Relaxed point defects in ZnSnO3 (R3c)

Each is one defect in a periodic cell, named by the atoms that it adds and removes. Nearby atoms may have rearranged, and its site needn't be the most stable one. Unless it was free, the lattice is the bulk crystal's, which may come from another functional.

One interstitial Si atom (O48SiSn16Zn16, charge +2), loosely relaxed in r2SCAN:
81
Lattice="-5.2697 -9.1274 0 -10.5394 0 0 -5.2697 -3.0425 -9.3479" pbc="T T T"
Sn -18.443 -10.65 -8.705
Sn -13.214 -10.543 -8.605
Sn -10.612 -6.177 -8.607
Sn -15.699 -6.103 -8.607
O -7.11 -6.095 -7.797
O -9.631 -4.487 -7.798
O -6.972 -3.106 -7.79
O -9.673 -10.855 -7.676
O -17.739 -9.01 -7.679
O -12.402 -8.987 -7.651
O -14.76 -7.584 -7.65
O -12.365 -6.243 -7.652
O -12.108 -2.954 -7.679
O -14.951 -10.755 -7.588
O -9.558 -7.574 -7.592
O -15.014 -4.491 -7.592
Zn -10.543 -9.17 -7.032
Zn -15.846 -9.107 -7.033
Zn -13.14 -4.544 -7.033
Zn -7.904 -4.563 -6.649
Sn -13.175 -7.606 -6.281
Sn -7.936 -7.554 -6.347
Sn -5.301 -3.097 -6.345
Sn -10.478 -3.043 -6.345
Zn -18.448 -10.651 -5.484
O -11.296 -10.556 -5.415
O -16.549 -10.545 -5.385
O -8.948 -9.059 -5.387
O -16.669 -7.763 -5.412
O -11.561 -4.503 -5.411
O -14.031 -3.222 -5.388
O -14.188 -9.077 -5.316
O -11.394 -7.747 -5.316
O -13.946 -5.998 -5.313
O -8.649 -5.963 -5.292
O -6.323 -4.511 -5.289
O -8.742 -3.223 -5.291
Zn -13.154 -10.647 -4.685
Zn -10.551 -6.066 -4.678
Zn -5.283 -6.107 -4.676
Sn -15.801 -9.138 -4.029
Sn -10.538 -9.116 -4.03
Sn -13.188 -4.57 -4.029
Sn -7.905 -4.564 -3.846
O -7.108 -9.309 -3.122
O -12.414 -2.888 -3.119
O -4.197 -1.507 -3.132
O -12.29 -9.304 -3.012
O -15.091 -7.523 -3.013
O -9.789 -7.513 -3
O -6.885 -6.087 -2.998
O -12.145 -5.993 -3.012
O -9.734 -4.689 -3
O -4.409 -4.723 -2.999
O -7.098 -2.919 -2.998
O -9.515 -1.461 -3.005
Si -2.639 -1.523 -2.595
Zn -13.178 -7.607 -2.422
Zn -7.941 -7.643 -2.267
Zn -5.224 -3.058 -2.267
Zn -10.555 -2.998 -2.269
Sn -10.54 -6.063 -1.656
Sn -5.292 -6.1 -1.656
Sn -7.885 -1.535 -1.659
O -13.867 -9.029 -0.688
O -6.338 -7.563 -0.656
O -11.599 -7.498 -0.686
O -14.057 -6.304 -0.692
O -8.769 -6.194 -0.671
O -6.065 -4.505 -0.669
O -11.283 -4.428 -0.656
O -8.887 -3.004 -0.677
O -6.095 -1.713 -0.659
O -8.786 -8.82 -0.555
O -3.782 -3.204 -0.561
O -11.15 -1.674 -0.559
Zn -10.656 -9.097 -0.089
Zn -15.721 -9.049 -0.085
Zn -13.149 -4.684 -0.096
Sn -2.636 -1.525 -0.123
Zn -7.907 -4.564 -0.048

One interstitial Si atom (O48SiSn16Zn16, charge +4), loosely relaxed in r2SCAN:
81
Lattice="-5.2697 -9.1274 0 -10.5394 0 0 -5.2697 -3.0425 -9.3479" pbc="T T T"
Zn -15.809 -12.146 -9.325
Zn -18.427 -7.626 -9.325
Zn -13.197 -7.618 -9.327
Sn -13.209 -10.656 -8.679
Sn -18.433 -10.619 -8.678
Sn -15.788 -6.115 -8.677
Sn -10.538 -6.085 -8.402
O -9.714 -10.699 -7.761
O -14.946 -4.492 -7.765
O -6.952 -3.065 -7.766
O -14.986 -10.831 -7.689
O -17.696 -8.989 -7.69
O -14.746 -7.568 -7.69
O -12.432 -9.134 -7.557
O -9.431 -7.536 -7.616
O -12.346 -6.319 -7.616
O -9.833 -4.404 -7.614
O -12.232 -2.922 -7.554
O -6.948 -6.199 -7.55
Zn -15.811 -9.13 -7.067
Zn -10.535 -9.042 -7.091
Zn -13.1 -4.61 -7.091
Zn -7.976 -4.603 -7.09
Sn -5.268 -3.045 -6.711
Sn -13.206 -7.631 -6.273
Sn -7.87 -7.624 -6.272
Sn -10.541 -3.008 -6.272
O -11.376 -7.822 -5.359
O -8.624 -5.951 -5.355
O -11.617 -4.498 -5.355
O -16.541 -10.53 -5.308
O -14.235 -9.066 -5.309
O -8.973 -9.118 -5.322
O -16.652 -7.802 -5.311
O -13.947 -5.929 -5.326
O -8.694 -3.218 -5.325
O -6.045 -4.272 -5.117
O -3.821 -3.105 -5.116
O -5.943 -1.764 -5.114
Zn -18.389 -10.632 -4.744
Zn -13.22 -10.614 -4.743
Zn -15.822 -6.146 -4.746
Zn -10.54 -6.091 -4.679
Si -5.269 -3.047 -4.052
Sn -10.538 -9.089 -3.961
Sn -13.138 -4.59 -3.963
Sn -7.942 -4.588 -3.962
Sn -15.809 -9.131 -3.945
O -12.327 -9.332 -3.031
O -7.108 -9.334 -3.019
O -9.776 -7.484 -3.011
O -15.068 -7.432 -3.021
O -12.132 -6.053 -3.013
O -6.838 -6.014 -3.031
O -9.711 -4.725 -3.01
O -4.506 -4.386 -3.046
O -6.81 -3.036 -3.043
O -12.457 -2.92 -3.03
O -4.487 -1.712 -3.042
O -9.442 -1.495 -3.02
Zn -13.18 -7.614 -2.362
Zn -7.901 -7.609 -2.362
Zn -10.546 -3.041 -2.361
Sn -10.54 -6.087 -1.623
Sn -5.305 -6.085 -1.626
Zn -5.271 -3.047 -1.637
Sn -2.624 -1.555 -1.628
Sn -7.885 -1.496 -1.625
O -8.702 -9.054 -0.728
O -13.919 -8.973 -0.715
O -11.582 -7.565 -0.676
O -6.355 -7.572 -0.717
O -8.74 -6.251 -0.677
O -14.027 -6.202 -0.729
O -11.302 -4.451 -0.672
O -8.894 -3.012 -0.729
O -11.351 -1.724 -0.717
O -5.988 -4.525 -0.487
O -3.631 -2.931 -0.487
O -6.19 -1.684 -0.488
Zn -15.813 -9.133 -0.366

One interstitial Si atom (O48SiSn16Zn16), loosely relaxed in r2SCAN:
81
Lattice="-5.2697 -9.1274 0 -10.5394 0 0 -5.2697 -3.0425 -9.3479" pbc="T T T"
Zn -18.423 -7.647 -9.335
Sn -15.829 -6.043 -8.694
Sn -18.41 -10.656 -8.647
Sn -13.175 -10.67 -8.596
Sn -10.547 -6.121 -8.65
O -14.805 -7.555 -7.844
O -14.976 -10.888 -7.663
O -9.677 -10.855 -7.693
O -17.664 -8.978 -7.711
O -12.357 -6.281 -7.708
O -7.062 -6.184 -7.683
O -9.799 -4.484 -7.733
O -15.076 -4.437 -7.708
O -12.202 -3.053 -7.689
O -9.559 -7.555 -7.587
O -6.889 -2.967 -7.584
O -12.411 -9.102 -7.546
Zn -15.811 -9.17 -7.163
Zn -10.482 -9.174 -7.086
Zn -13.232 -4.622 -7.029
Zn -7.941 -4.539 -7.009
Sn -13.321 -7.581 -6.427
Sn -10.64 -3.179 -6.377
Sn -7.879 -7.535 -6.349
Sn -5.263 -3.071 -6.299
O -14.627 -8.87 -5.549
O -8.7 -9.136 -5.431
O -13.962 -5.981 -5.361
O -11.599 -4.663 -5.361
O -8.897 -3.387 -5.378
O -14 -3.309 -5.366
O -16.497 -10.625 -5.336
O -8.743 -6.019 -5.309
O -6.348 -4.481 -5.318
O -11.67 -8.032 -5.208
O -16.805 -7.589 -5.186
O -10.794 -10.48 -5.147
Zn -13.902 -10.711 -4.971
Zn -13.054 -1.723 -4.846
Si -12.089 -9.594 -4.624
Zn -10.595 -6.216 -4.621
Zn -5.263 -6.005 -4.649
Sn -15.982 -9.015 -3.973
Sn -13.145 -4.615 -3.952
Sn -7.94 -4.605 -3.96
Sn -9.683 -9.112 -3.669
O -9.536 -1.36 -3.06
O -11.941 -9.279 -2.967
O -7.262 -9.256 -3.008
O -15.019 -7.524 -2.958
O -9.633 -7.273 -2.962
O -12.101 -6.095 -3.004
O -4.388 -4.762 -2.989
O -12.354 -2.951 -3.038
O -7.179 -2.993 -2.963
O -6.824 -5.975 -2.937
O -9.69 -4.678 -2.944
O -4.133 -1.747 -2.857
Zn -10.487 -2.984 -2.42
Zn -13.124 -7.642 -2.309
Zn -5.345 -3.152 -2.313
Zn -7.778 -7.482 -2.135
Sn -7.883 -1.535 -1.698
Sn -5.212 -6.101 -1.614
Sn -10.529 -6.014 -1.572
Sn -2.582 -1.627 -1.554
O -13.852 -8.993 -0.742
O -8.633 -9.047 -0.663
O -11.332 -4.394 -0.683
O -8.964 -2.945 -0.711
O -6.115 -1.724 -0.672
O -11.323 -1.617 -0.686
O -6.279 -7.554 -0.618
O -11.522 -7.548 -0.639
O -13.986 -6.259 -0.636
O -8.722 -6.241 -0.593
O -6.011 -4.496 -0.634
O -3.635 -3.063 -0.577
Zn -7.919 -4.505 -0.123
Zn -5.247 -0.044 -0.069
Zn -15.72 -9.098 -0.02

One interstitial Si atom (O48SiSn16Zn16, charge +3, atomic moments summing to 0.7 μB), loosely relaxed in r2SCAN:
81
Lattice="-5.2697 -9.1274 0 -10.5394 0 0 -5.2697 -3.0425 -9.3479" pbc="T T T"
Sn -7.906 -4.566 -9.242
Sn -18.444 -10.651 -8.704
Sn -13.204 -10.545 -8.627
Sn -10.618 -6.165 -8.629
Sn -15.704 -6.114 -8.627
O -7.104 -6.063 -7.767
O -9.606 -4.508 -7.767
O -7.006 -3.121 -7.763
O -14.962 -10.797 -7.651
O -9.681 -10.848 -7.679
O -17.729 -9.009 -7.68
O -12.399 -8.986 -7.67
O -14.758 -7.589 -7.67
O -9.518 -7.561 -7.654
O -12.369 -6.242 -7.67
O -15.044 -4.464 -7.652
O -12.112 -2.962 -7.681
Zn -15.831 -9.123 -7.054
Zn -10.535 -9.15 -7.054
Zn -13.159 -4.546 -7.051
Zn -7.906 -4.567 -6.53
Sn -13.175 -7.606 -6.292
Sn -7.93 -7.568 -6.339
Sn -5.294 -3.085 -6.338
Sn -10.492 -3.043 -6.337
Zn -18.445 -10.651 -5.516
O -11.292 -10.554 -5.407
O -16.549 -10.544 -5.387
O -8.949 -9.063 -5.389
O -16.67 -7.769 -5.404
O -11.566 -4.5 -5.402
O -14.03 -3.22 -5.388
O -14.193 -9.089 -5.339
O -11.382 -7.746 -5.339
O -13.953 -5.988 -5.337
O -8.643 -5.989 -5.261
O -6.306 -4.493 -5.259
O -8.767 -3.216 -5.259
Zn -13.149 -10.647 -4.687
Zn -15.824 -6.113 -4.683
Zn -10.556 -6.062 -4.683
Sn -15.798 -9.141 -4.034
Sn -10.538 -9.112 -4.035
Sn -13.192 -4.57 -4.033
Sn -7.905 -4.565 -3.815
O -7.087 -9.322 -3.058
O -12.432 -2.898 -3.054
O -4.197 -1.481 -3.063
O -12.297 -9.302 -3.026
O -15.086 -7.519 -3.026
O -9.788 -7.529 -2.984
O -6.873 -6.083 -2.989
O -12.146 -5.999 -3.025
O -9.736 -4.703 -2.991
O -4.397 -4.712 -2.982
O -7.109 -2.911 -2.989
O -9.53 -1.453 -2.986
Si -2.637 -1.523 -2.575
Zn -13.177 -7.606 -2.439
Zn -7.929 -7.633 -2.295
Zn -5.239 -3.051 -2.295
Zn -10.547 -3.013 -2.296
Sn -10.552 -6.069 -1.662
Sn -5.281 -6.106 -1.661
Sn -7.884 -1.521 -1.662
O -13.875 -9.025 -0.691
O -6.334 -7.567 -0.655
O -11.6 -7.505 -0.691
O -14.051 -6.299 -0.693
O -8.764 -6.224 -0.689
O -6.043 -4.482 -0.688
O -11.29 -4.429 -0.655
O -8.913 -2.993 -0.691
O -6.092 -1.703 -0.657
O -8.722 -8.935 -0.592
O -3.714 -3.091 -0.595
O -11.278 -1.674 -0.593
Zn -15.722 -9.066 -0.108
Zn -10.638 -9.084 -0.112
Zn -13.165 -4.676 -0.113
Zn -7.908 -4.566 -0.055
